Relaxed structures: Lu5Ge3O

One point defect at a time was put into Lu5Ge3O: O vacancy; Ge vacancy. The perfect cell has 36 atoms. Its lattice was held, and the atoms relaxed.

Lu5Ge3O (P63/mcm), relaxed in r2SCAN:
{"group": "P6_3/mcm", "cell": {"a": 8.196, "c": 6.067}, "sites": [["Ge", "6g", 0, 0.3971, 0.75], ["Lu", "4d", "1/3", "2/3", 0], ["Lu", "6g", 0, 0.2322, 0.25], ["O", "2b", 0, 0, 0]]}

Lu5Ge3O (P63/mcm), relaxed in PBEsol:
{"group": "P6_3/mcm", "cell": {"a": 8.144, "c": 5.989}, "sites": [["Ge", "6g", 0, 0.3979, 0.75], ["Lu", "4d", "1/3", "2/3", 0], ["Lu", "6g", 0, 0.232, 0.25], ["O", "2b", 0, 0, 0]]}

A neutral O vacancy in Lu5Ge3O (P63/mcm), 36-atom cell, relaxed in r2SCAN:
{"group": "P-31m", "cell": {"a": 8.196, "c": 12.133}, "sites": [["Ge", "6k", 0, 0.3955, 0.8749], ["Ge", "6k", 0, 0.3971, 0.3753], ["Lu", "2c", "1/3", "2/3", 0], ["Lu", "2d", "1/3", "2/3", 0.5], ["Lu", "4h", "1/3", "2/3", 0.2502], ["Lu", "6k", 0, 0.2323, 0.624], ["Lu", "6k", 0, 0.2356, 0.13], ["O", "1b", 0, 0, 0.5], ["O", "2e", 0, 0, 0.2529]]}

A neutral O vacancy in Lu5Ge3O (P63/mcm), 36-atom cell, relaxed in PBEsol:
{"group": "P-31m", "cell": {"a": 8.144, "c": 11.979}, "sites": [["Ge", "6k", 0, 0.3964, 0.8751], ["Ge", "6k", 0, 0.398, 0.3754], ["Lu", "2c", "1/3", "2/3", 0], ["Lu", "2d", "1/3", "2/3", 0.5], ["Lu", "4h", "1/3", "2/3", 0.2501], ["Lu", "6k", 0, 0.2321, 0.6241], ["Lu", "6k", 0, 0.2352, 0.1297], ["O", "1b", 0, 0, 0.5], ["O", "2e", 0, 0, 0.2523]]}

A neutral Ge vacancy in Lu5Ge3O (P63/mcm), 36-atom cell, relaxed in r2SCAN:
{"group": "Amm2", "cell": {"a": 12.133, "b": 14.196, "c": 8.196}, "sites": [["Ge", "2b", 0.5, 0, 0.6047], ["Ge", "4c", 0.2431, 0, 0.3985], ["Ge", "4d", 0, 0.1977, 0.1986], ["Ge", "4e", 0.5, 0.1981, 0.1998], ["Ge", "8f", 0.2491, 0.1985, 0.8026], ["Lu", "2a", 0, 0, 0.2219], ["Lu", "2b", 0.5, 0, 0.2334], ["Lu", "4c", 0.2565, 0, 0.7694], ["Lu", "4d", 0, 0.1176, 0.8824], ["Lu", "4e", 0.5, 0.1175, 0.8847], ["Lu", "8f", 0.1248, 0.1679, 0.5021], ["Lu", "8f", 0.2506, 0.1171, 0.1172], ["Lu", "8f", 0.3741, 0.1667, 0.501], ["O", "4c", 0.1216, 0, 0.9876], ["O", "4c", 0.3741, 0, 0.0021]]}

A neutral Ge vacancy in Lu5Ge3O (P63/mcm), 36-atom cell, relaxed in PBEsol:
{"group": "Amm2", "cell": {"a": 11.979, "b": 14.105, "c": 8.144}, "sites": [["Ge", "2a", 0, 0, 0.6039], ["Ge", "4c", 0.2553, 0, 0.3988], ["Ge", "4d", 0, 0.1987, 0.2003], ["Ge", "4e", 0.5, 0.1984, 0.1988], ["Ge", "8f", 0.2512, 0.1992, 0.8022], ["Lu", "2a", 0, 0, 0.2337], ["Lu", "2b", 0.5, 0, 0.2226], ["Lu", "4c", 0.2438, 0, 0.7691], ["Lu", "4d", 0, 0.1171, 0.8853], ["Lu", "4e", 0.5, 0.1176, 0.8823], ["Lu", "8f", 0.1259, 0.1669, 0.5011], ["Lu", "8f", 0.2498, 0.1167, 0.1167], ["Lu", "8f", 0.3752, 0.1672, 0.502], ["O", "4c", 0.1257, 0, 0.002], ["O", "4c", 0.3777, 0, 0.9884]]}
